Relaxed structures from a DFT study of one triplet O2 molecule in amorphous Si4O5N2

They can include metastable forms, forms that only their symmetry keeps from distorting, and reference structures, such as a clean host or a free molecule. Many lattices were held, and may come from another functional. Learned potentials proposed many of the starting structures, and made any amorphous part.

A cell of the film with one added O2 (20 N, 52 O and 40 Si atoms, net moment 2 μB), relaxed in r2SCAN+rVV10:
112
Lattice="11.6342 0.0814 0.1284 0.0726 10.8882 0.2181 0.1301 0.2292 11.4062" pbc="T T T"
O 5.153 1.826 0.265
N 9.321 4.688 0.283
Si 1.501 6.362 0.334
N 11.449 3.049 0.409
O 6.759 4.91 0.494
O 7.771 2.48 0.565
N 9.717 7.371 0.649
N 0.748 7.9 0.643
Si 6.692 1.286 0.671
O 4.371 5.12 1.298
Si 9.217 8.87 1.345
O 5.563 9.447 1.391
Si 9.569 5.833 1.501
N 1.912 5.753 1.912
O 4.768 10.188 1.955
O 7.066 0.602 2.101
Si 10.96 3.304 2.086
Si 0.306 8.622 2.136
O 10.505 9.483 2.125
N 10.932 5.048 2.309
Si 3.536 6.001 2.349
O 4.05 7.587 2.34
O 7.932 8.606 2.275
O 8.328 5.997 2.522
O 1.368 9.825 2.469
O 9.485 2.927 2.744
O 0.381 2.323 2.837
Si 0.572 5.754 3.007
Si 7.849 7.344 3.284
O 5.474 2.104 3.42
O 3.126 0.474 3.512
N 11.644 7.434 3.457
Si 6.774 1.052 3.643
O 6.345 7.214 3.784
O 3.982 5.903 3.926
Si 4.737 7.394 3.861
Si 1.87 10.444 3.875
Si 4.452 1.105 4.228
Si 9.071 2.937 4.336
O 8.117 1.575 4.4
O 0.911 4.971 4.397
O 8.97 7.656 4.387
Si 0.33 1.994 4.459
N 0.522 0.287 4.675
Si 10.515 7.474 4.793
O 4.442 8.667 4.802
N 5.826 10.9 4.808
O 8.014 4.058 4.921
O 1.892 9.134 4.855
O 1.668 2.667 5.087
N 10.639 3.11 5.171
O 10.816 8.876 5.538
O 4.012 1.736 5.627
Si 11.453 4.642 5.711
O 10.614 6.07 5.676
Si 0.558 9.585 5.704
O 3.715 4.291 5.844
Si 5.295 9.639 5.799
Si 2.968 2.875 6
O 5.185 6.603 6.112
O 7.715 6.356 6.171
Si 7.658 4.747 6.36
O 6.532 8.811 6.464
Si 4.651 5.212 6.761
Si 6.538 7.238 6.807
O 4.3 10.178 7.017
O 0.523 4.275 7.061
O 8.949 4.394 7.25
O 0.918 9.009 7.167
N 6.15 4.426 7.259
O 2.567 2.703 7.545
O 3.708 5.791 7.949
O 9.633 2.222 8.344
Si 1.388 3.537 8.269
O 6.577 7.002 8.41
O 11.364 10.982 8.398
Si 0.623 9.579 8.633
Si 3.833 10.077 8.579
Si 9.197 3.733 8.678
Si 10.122 0.841 8.997
O 5.629 2.407 8.959
Si 6.14 3.948 8.955
O 8.898 10.794 9.129
O 0.689 2.431 9.207
N 4.59 8.695 9.228
N 2.166 9.99 9.174
O 10.492 4.403 9.389
O 2.094 4.493 9.387
Si 3.421 5.428 9.498
N 4.012 0.447 9.606
N 7.765 4.006 9.595
Si 6.106 7.997 9.601
O 11.361 8.665 9.736
O 7.368 8.934 9.834
N 4.979 4.812 9.993
Si 5.331 1.343 10.148
Si 7.979 10.313 10.351
O 10.676 1.043 10.525
N 6.778 0.54 10.649
N 2.936 6.708 10.613
Si 0.378 1.85 10.698
Si 3.967 8.107 10.741
Si 2.709 10.686 10.662
Si 10.957 4.669 10.92
N 0.247 6.016 10.853
N 5.508 7.337 11.076
Si 11.262 7.732 11.081
O 1.605 0.843 11.156
Si 8.002 4.169 11.299
Si 5.458 5.662 11.439
O 3.265 9.375 11.518
O 8.962 10.118 11.603

A cell of the film with one added O2 (20 N, 52 O and 40 Si atoms, net moment 2 μB), relaxed in r2SCAN+rVV10:
112
Lattice="11.4349 -0.0912 0.0639 -0.0918 11.4043 0.1485 0.0654 0.1486 11.1513" pbc="T T T"
O 7.425 5.52 0.282
Si 4.654 2.616 0.389
Si 1.961 7.763 0.427
Si 1.455 10.508 0.45
O 6.216 3.078 0.586
O 0.43 7.321 0.614
Si 7.661 2.351 0.742
N 3.492 3.809 0.917
O 9.145 7.467 0.868
N 2.953 6.514 1.043
N 7.175 0.73 1.088
O 11.007 2.227 1.131
N 2.43 9.291 1.124
O 7.652 9.539 1.209
N 9.717 11.211 1.171
N 4.296 1.186 1.294
O 10.186 5.153 1.262
N 5.593 7.319 1.323
Si 10.515 6.755 1.374
O 0.827 11.396 1.625
Si 5.675 0.289 1.805
Si 11.01 0.749 1.835
Si 8.177 10.943 1.827
Si 6.451 8.71 1.922
O 8.453 3.071 1.965
N 5.263 9.981 1.995
Si 4.172 6.835 2.224
Si 9.245 4.409 2.366
Si 3.615 9.629 2.393
Si 3.272 4.062 2.65
Si 3.369 1.221 2.774
O 8.098 5.452 2.869
O 1.812 1.58 3.043
O 1.696 4.379 3.01
O 10.823 7.104 2.954
O 3.732 8.148 3.117
N 4.313 5.378 3.16
O 7.29 8.115 3.218
O 3.204 10.977 3.25
O 5.762 0.78 3.391
O 10.819 0.896 3.44
O 3.856 2.714 3.378
O 10.357 4.042 3.487
O 7.983 11.048 3.504
Si 7.747 6.698 3.839
Si 0.421 4.248 4.027
Si 0.716 1.436 4.209
Si 7.053 0.511 4.357
Si 10.765 6.872 4.535
Si 5.203 5.245 4.633
O 7.756 1.958 4.733
O 6.438 6.298 4.729
O 0.58 2.888 4.909
O 5.896 3.803 4.923
N 9.096 6.684 4.91
N 0.328 5.613 5.051
O 1.171 0.373 5.305
O -0.021 8.178 5.327
Si 7.171 3.15 5.677
O 4.183 5.59 5.844
N 6.276 11.318 6.004
O 8.215 4.333 6.092
Si 8.713 5.85 6.336
Si 0.432 5.584 6.746
Si 0.431 8.377 6.884
O 1.424 9.632 6.907
Si 0.832 11.139 6.895
O 6.703 2.416 7.052
Si 5.859 1.03 7.178
O 10.234 5.769 7.17
O 8.331 10.015 7.234
Si 6.74 10.214 7.284
O 10.68 11.054 7.29
Si 4.445 5.618 7.442
O 4.34 1.534 7.542
N 1.115 6.94 7.519
N 8.221 6.939 7.514
O 6.131 8.728 7.55
O 0.932 4.315 7.572
O 5.946 6.017 7.805
O 1.659 0.499 7.915
N 10.487 8.494 7.928
O 4.067 4.144 7.968
Si 9.706 9.999 8.041
O 3.627 6.833 8.107
Si 6.764 7.362 8.242
Si 9.72 7.01 8.352
O 6.263 11.32 8.426
Si 3.834 2.68 8.604
Si 2.205 6.844 8.855
O 3.92 9.959 8.991
N 2.197 2.641 9.176
Si 1.264 4.054 9.171
Si 1.439 1.131 9.375
O 9.387 10.392 9.602
N 2.157 5.377 9.814
N 9.81 6.372 9.817
O 4.706 2.5 9.945
N 7.033 7.503 9.935
O 2.174 8.042 9.94
N 11.214 1.059 9.986
O 11.283 3.717 9.986
O 4.563 9.645 9.983
O 2.343 0.24 10.4
O 4.856 5.718 10.518
O 8.898 2.53 10.71
Si 10.543 2.487 10.722
Si 8.525 6.784 10.733
Si 10.397 10.978 10.719
O 0.224 10.035 10.801
Si 3.344 5.371 11.102
Si 6.139 6.552 11.081

A cell of the film with one added O2 (20 N, 52 O and 40 Si atoms, net moment 2 μB), relaxed in r2SCAN+rVV10:
112
Lattice="11.4349 -0.0912 0.0639 -0.0918 11.4043 0.1485 0.0654 0.1486 11.1513" pbc="T T T"
O 7.427 5.519 0.288
Si 4.66 2.618 0.381
Si 1.975 7.772 0.417
Si 1.474 10.511 0.413
O 6.222 3.076 0.585
O 0.442 7.325 0.603
Si 7.668 2.354 0.752
N 3.496 3.811 0.91
O 9.158 7.465 0.861
N 2.959 6.52 1.041
N 7.19 0.733 1.102
O 11.012 2.248 1.127
N 2.444 9.302 1.111
O 7.669 9.542 1.222
N 9.732 11.212 1.182
N 4.305 1.187 1.286
O 10.203 5.156 1.268
N 5.6 7.324 1.323
O 0.953 0.036 1.42
Si 10.53 6.76 1.373
Si 5.684 0.291 1.805
Si 11.033 0.764 1.816
Si 8.192 10.947 1.845
Si 6.461 8.713 1.923
O 8.46 3.076 1.975
N 5.271 9.983 1.986
Si 4.176 6.842 2.221
Si 9.258 4.413 2.369
Si 3.622 9.634 2.385
Si 3.277 4.065 2.642
Si 3.38 1.222 2.768
O 8.108 5.457 2.862
O 1.823 1.577 3.038
O 1.701 4.389 3.002
O 10.832 7.112 2.955
O 3.735 8.155 3.112
N 4.316 5.383 3.152
O 7.292 8.115 3.223
O 3.212 10.979 3.245
O 5.76 0.775 3.395
O 10.83 0.906 3.419
O 3.862 2.718 3.369
O 10.365 4.046 3.496
O 7.982 11.043 3.521
Si 7.751 6.695 3.838
Si 0.434 4.254 4.028
Si 0.722 1.438 4.197
Si 7.042 0.496 4.372
Si 10.769 6.873 4.538
Si 5.204 5.243 4.623
O 6.443 6.292 4.727
O 7.745 1.94 4.76
O 0.608 2.89 4.899
O 5.886 3.794 4.894
N 9.099 6.671 4.91
N 0.339 5.619 5.054
O 1.139 0.347 5.278
O -0.031 8.182 5.337
Si 7.136 3.138 5.681
O 4.187 5.583 5.835
N 6.246 11.3 6.012
O 8.176 4.325 6.101
Si 8.701 5.835 6.332
Si 0.433 5.59 6.75
Si 0.408 8.384 6.899
O 1.4 9.642 6.936
Si 0.79 11.14 6.877
O 6.619 2.406 7.041
O 10.207 2.412 7.111
Si 5.792 1.008 7.174
O 10.225 5.752 7.168
O 8.272 10.009 7.289
Si 6.679 10.191 7.306
O 10.637 11.016 7.261
Si 4.437 5.607 7.435
O 4.277 1.522 7.539
N 8.205 6.924 7.509
N 1.097 6.95 7.534
O 0.961 4.331 7.572
O 6.085 8.698 7.56
O 9.289 2.024 7.824
O 5.937 5.991 7.818
O 1.59 0.569 7.864
N 10.455 8.483 7.934
O 4.045 4.137 7.96
O 3.617 6.826 8.084
Si 9.671 9.986 8.053
Si 6.749 7.342 8.245
Si 9.704 6.992 8.35
O 6.143 11.283 8.434
Si 3.817 2.679 8.608
Si 2.209 6.856 8.853
N 2.19 2.648 9.203
Si 1.265 4.065 9.175
Si 1.428 1.135 9.355
O 9.386 10.397 9.614
N 2.154 5.391 9.82
N 9.802 6.348 9.813
O 4.712 2.507 9.936
N 7.034 7.498 9.935
O 2.218 8.064 9.931
N 11.218 1.058 10.001
O 11.272 3.722 9.966
O 2.356 0.193 10.315
O 4.859 5.721 10.518
O 8.9 2.535 10.719
Si 10.544 2.495 10.72
Si 8.528 6.777 10.735
Si 10.402 10.976 10.728
O 0.224 10.027 10.802
Si 3.346 5.377 11.101
Si 6.143 6.551 11.084

A cell of the film with one added O2 (20 N, 52 O and 40 Si atoms, net moment 2 μB), relaxed in r2SCAN+rVV10:
112
Lattice="11.4349 -0.0912 0.0639 -0.0918 11.4043 0.1485 0.0654 0.1486 11.1513" pbc="T T T"
O 7.437 5.521 0.292
Si 4.665 2.623 0.39
Si 1.981 7.777 0.417
Si 1.473 10.519 0.386
O 6.225 3.085 0.593
O 0.448 7.336 0.607
Si 7.672 2.361 0.745
N 3.499 3.814 0.92
O 9.161 7.474 0.867
N 2.963 6.522 1.041
N 7.195 0.74 1.105
O 11.01 2.266 1.097
N 2.443 9.315 1.095
O 7.676 9.547 1.23
N 9.736 11.223 1.171
N 4.31 1.191 1.291
O 10.211 5.17 1.272
N 5.608 7.324 1.324
O 0.969 0.075 1.379
Si 10.536 6.772 1.379
Si 5.69 0.295 1.81
Si 11.039 0.783 1.788
Si 8.2 10.955 1.845
Si 6.465 8.716 1.925
O 8.473 3.084 1.96
N 5.275 9.988 1.981
Si 4.184 6.84 2.219
Si 9.263 4.421 2.367
Si 3.622 9.642 2.366
Si 3.283 4.067 2.652
Si 3.377 1.225 2.767
O 8.112 5.461 2.868
O 1.823 1.585 3.048
O 1.708 4.383 3.022
O 10.84 7.127 2.961
O 3.731 8.161 3.085
N 4.325 5.384 3.162
O 7.289 8.117 3.23
O 3.204 10.983 3.227
O 5.769 0.768 3.402
O 10.824 0.924 3.387
O 3.869 2.716 3.374
O 10.369 4.054 3.495
O 7.996 11.048 3.521
Si 7.756 6.699 3.845
Si 0.433 4.254 4.039
Si 0.703 1.44 4.187
Si 7.059 0.502 4.374
Si 10.778 6.885 4.543
Si 5.216 5.236 4.636
O 6.451 6.29 4.738
O 7.762 1.948 4.751
O 0.581 2.883 4.91
O 5.908 3.794 4.925
N 9.108 6.68 4.914
N 0.345 5.626 5.058
O 1.088 0.32 5.251
O -0.018 8.191 5.348
Si 7.171 3.136 5.696
O 3.925 9.571 5.681
O 4.192 5.564 5.847
O 3.57 8.409 5.829
N 6.28 11.316 6.022
O 8.219 4.319 6.105
Si 8.717 5.839 6.336
Si 0.445 5.602 6.753
Si 0.406 8.396 6.915
Si 0.749 11.172 6.875
O 1.359 9.679 6.985
O 6.686 2.398 7.066
Si 5.827 1.016 7.187
O 10.24 5.769 7.173
O 8.269 9.986 7.287
Si 6.68 10.187 7.307
O 10.602 11.064 7.288
Si 4.448 5.598 7.446
O 4.311 1.536 7.542
N 8.211 6.924 7.512
N 1.109 6.963 7.538
O 0.966 4.334 7.567
O 6.084 8.694 7.565
O 1.574 0.647 7.811
O 5.949 5.987 7.819
N 10.451 8.495 7.941
O 4.057 4.134 7.979
O 3.631 6.81 8.109
Si 9.66 9.995 8.061
Si 6.755 7.341 8.248
Si 9.706 7.001 8.356
O 6.15 11.275 8.441
Si 3.828 2.676 8.619
Si 2.215 6.857 8.861
N 2.2 2.655 9.216
Si 1.27 4.069 9.172
Si 1.419 1.148 9.329
O 9.365 10.397 9.622
N 2.152 5.394 9.827
N 9.81 6.359 9.818
O 4.721 2.501 9.948
O 11.266 3.729 9.942
N 7.038 7.498 9.938
O 2.223 8.069 9.932
N 11.207 1.063 9.975
O 2.345 0.174 10.258
O 4.865 5.715 10.526
O 8.891 2.539 10.696
Si 10.536 2.502 10.692
Si 8.535 6.783 10.741
Si 10.394 10.982 10.719
O 0.214 10.031 10.797
Si 3.349 5.376 11.105
Si 6.15 6.549 11.087

A cell of the film with one added O2 (20 N, 52 O and 40 Si atoms, net moment 2 μB), relaxed in r2SCAN+rVV10:
112
Lattice="11.4349 -0.0912 0.0639 -0.0918 11.4043 0.1485 0.0654 0.1486 11.1513" pbc="T T T"
O 7.439 5.548 0.298
Si 4.66 2.612 0.39
Si 1.979 7.766 0.413
Si 1.479 10.504 0.424
O 6.223 3.064 0.611
O 0.446 7.321 0.594
Si 7.67 2.337 0.771
N 3.494 3.807 0.911
O 9.165 7.484 0.873
N 2.958 6.512 1.038
N 7.186 0.718 1.106
O 11.031 2.22 1.147
N 2.45 9.291 1.111
O 7.655 9.532 1.205
N 9.734 11.192 1.181
N 4.299 1.18 1.29
O 10.193 5.159 1.252
N 5.592 7.323 1.317
Si 10.534 6.76 1.367
O 0.856 11.402 1.597
Si 5.678 0.283 1.807
Si 11.032 0.734 1.835
Si 8.189 10.928 1.835
Si 6.45 8.709 1.919
O 8.459 3.079 1.981
N 5.264 9.978 1.989
Si 4.173 6.835 2.219
Si 9.254 4.42 2.363
Si 3.617 9.626 2.39
Si 3.275 4.06 2.643
Si 3.371 1.216 2.77
O 8.109 5.464 2.863
O 10.848 7.098 2.948
O 1.814 1.576 3.042
O 1.702 4.381 3.014
N 4.319 5.376 3.147
O 3.733 8.146 3.115
O 7.282 8.118 3.22
O 3.205 10.973 3.249
O 5.759 0.768 3.394
O 10.827 0.875 3.437
O 3.857 2.711 3.37
O 10.366 4.054 3.483
O 7.982 11.02 3.51
Si 7.751 6.703 3.836
Si 0.427 4.25 4.031
Si 0.717 1.432 4.206
Si 7.051 0.488 4.356
Si 10.774 6.873 4.531
Si 5.21 5.235 4.615
O 7.766 1.933 4.711
O 6.444 6.291 4.725
O 0.577 2.884 4.906
O 5.898 3.788 4.878
N 9.102 6.696 4.904
N 0.33 5.612 5.059
O 1.165 0.362 5.296
O -0.009 8.18 5.319
Si 7.17 3.135 5.634
O 4.181 5.562 5.823
O 8.21 4.332 6.02
N 6.258 11.306 6
Si 8.703 5.845 6.318
Si 0.42 5.586 6.755
Si 0.416 8.383 6.883
O 1.405 9.641 6.925
Si 0.81 11.146 6.891
O 6.682 2.397 7.001
Si 5.82 1.026 7.156
O 10.217 5.764 7.167
O 8.289 10.031 7.274
Si 6.696 10.211 7.297
O 10.656 11.062 7.281
Si 4.432 5.617 7.421
O 4.312 1.554 7.526
N 1.089 6.947 7.533
N 8.202 6.935 7.498
O 0.921 4.319 7.583
O 6.093 8.726 7.557
O 5.927 6.034 7.777
O 1.636 0.534 7.891
N 10.458 8.502 7.903
O 4.062 4.152 7.975
Si 9.685 10.009 8.042
O 3.605 6.831 8.069
Si 6.748 7.365 8.232
Si 9.702 7.018 8.335
O 6.167 11.307 8.423
Si 3.829 2.689 8.608
O 8.283 4.104 8.734
Si 2.204 6.854 8.85
N 2.197 2.649 9.192
O 7.153 3.976 9.188
Si 1.259 4.06 9.182
Si 1.446 1.132 9.367
O 9.394 10.394 9.61
N 2.155 5.389 9.815
N 9.812 6.412 9.814
O 4.711 2.502 9.945
N 7.028 7.504 9.926
O 2.223 8.062 9.928
N 11.23 1.052 9.999
O 11.28 3.715 10
O 2.367 0.211 10.353
O 4.863 5.716 10.515
Si 10.562 2.475 10.742
Si 8.53 6.814 10.739
Si 10.41 10.969 10.725
O 8.921 2.479 10.758
O 0.238 10.026 10.793
Si 3.349 5.371 11.098
Si 6.143 6.555 11.079

A cell of the film with one added O2 (20 N, 52 O and 40 Si atoms, net moment 2 μB), relaxed in r2SCAN+rVV10:
112
Lattice="11.4349 -0.0912 0.0639 -0.0918 11.4043 0.1485 0.0654 0.1486 11.1513" pbc="T T T"
O 7.381 5.48 0.33
Si 4.615 2.58 0.424
Si 1.93 7.733 0.46
Si 1.429 10.472 0.456
O 6.177 3.037 0.628
O 0.397 7.286 0.646
Si 7.623 2.315 0.795
O 9.112 7.426 0.904
N 3.451 3.772 0.953
N 7.145 0.694 1.145
N 2.913 6.481 1.084
O 10.967 2.21 1.17
N 2.399 9.263 1.154
N 9.687 11.173 1.225
N 4.26 1.148 1.328
O 10.156 5.117 1.31
O 7.625 9.503 1.266
Si 10.484 6.721 1.416
N 5.554 7.285 1.365
O 0.818 11.403 1.611
Si 5.639 0.251 1.847
Si 10.988 0.725 1.859
Si 8.147 10.908 1.888
O 8.415 3.036 2.018
Si 6.415 8.673 1.966
N 5.226 9.944 2.028
Si 4.131 6.803 2.264
Si 9.212 4.374 2.412
Si 3.576 9.595 2.428
Si 3.232 4.026 2.685
Si 3.335 1.183 2.811
O 8.062 5.418 2.906
O 1.657 4.351 3.046
O 10.786 7.072 2.998
O 1.779 1.54 3.082
N 4.271 5.344 3.195
O 3.69 8.116 3.155
O 7.246 8.076 3.266
O 3.167 10.94 3.288
O 5.714 0.736 3.438
O 3.818 2.679 3.411
O 10.786 0.867 3.461
O 10.32 4.008 3.538
O 7.937 11.005 3.564
Si 7.705 6.656 3.881
Si 0.389 4.216 4.07
Si 0.677 1.4 4.239
Si 6.997 0.458 4.415
Si 10.723 6.835 4.581
Si 5.158 5.205 4.666
O 7.699 1.902 4.802
O 6.398 6.253 4.77
O 0.563 2.852 4.941
O 5.839 3.756 4.94
N 9.053 6.633 4.953
N 0.293 5.58 5.097
O 1.094 0.309 5.321
O 11.359 8.052 5.444
Si 7.091 3.1 5.725
O 4.14 5.546 5.878
O 8.131 4.287 6.143
N 6.202 11.262 6.056
Si 8.655 5.798 6.375
Si 0.387 5.551 6.793
Si 0.363 8.345 6.941
Si 0.744 11.102 6.92
O 1.355 9.603 6.979
O 6.577 2.368 7.085
O 10.162 2.371 7.133
Si 5.748 0.971 7.217
O 10.18 5.714 7.21
O 8.227 9.972 7.332
Si 6.633 10.153 7.349
O 10.592 10.978 7.304
Si 4.391 5.569 7.478
O 4.233 1.485 7.581
O 0.914 4.291 7.615
N 1.051 6.911 7.576
N 8.16 6.886 7.552
O 6.039 8.66 7.604
O 1.545 0.532 7.906
O 9.262 2.006 7.88
O 5.892 5.953 7.86
O 3.999 4.1 8.003
N 10.41 8.444 7.976
O 3.572 6.788 8.128
Si 9.626 9.947 8.096
Si 6.704 7.304 8.287
Si 9.659 6.953 8.392
O 6.097 11.245 8.477
Si 3.772 2.641 8.65
Si 2.163 6.817 8.896
N 2.146 2.609 9.246
Si 1.219 4.026 9.218
Si 1.383 1.096 9.398
O 9.341 10.358 9.657
N 2.108 5.352 9.862
N 9.757 6.31 9.855
N 11.174 1.018 10.045
O 4.668 2.469 9.978
O 11.227 3.682 10.008
N 6.988 7.46 9.978
O 2.172 8.026 9.974
O 2.311 0.153 10.356
O 4.813 5.682 10.561
O 8.855 2.495 10.762
Si 10.499 2.455 10.763
Si 8.482 6.738 10.778
O 0.179 9.988 10.846
Si 10.357 10.936 10.772
Si 3.301 5.337 11.144
Si 6.097 6.512 11.127
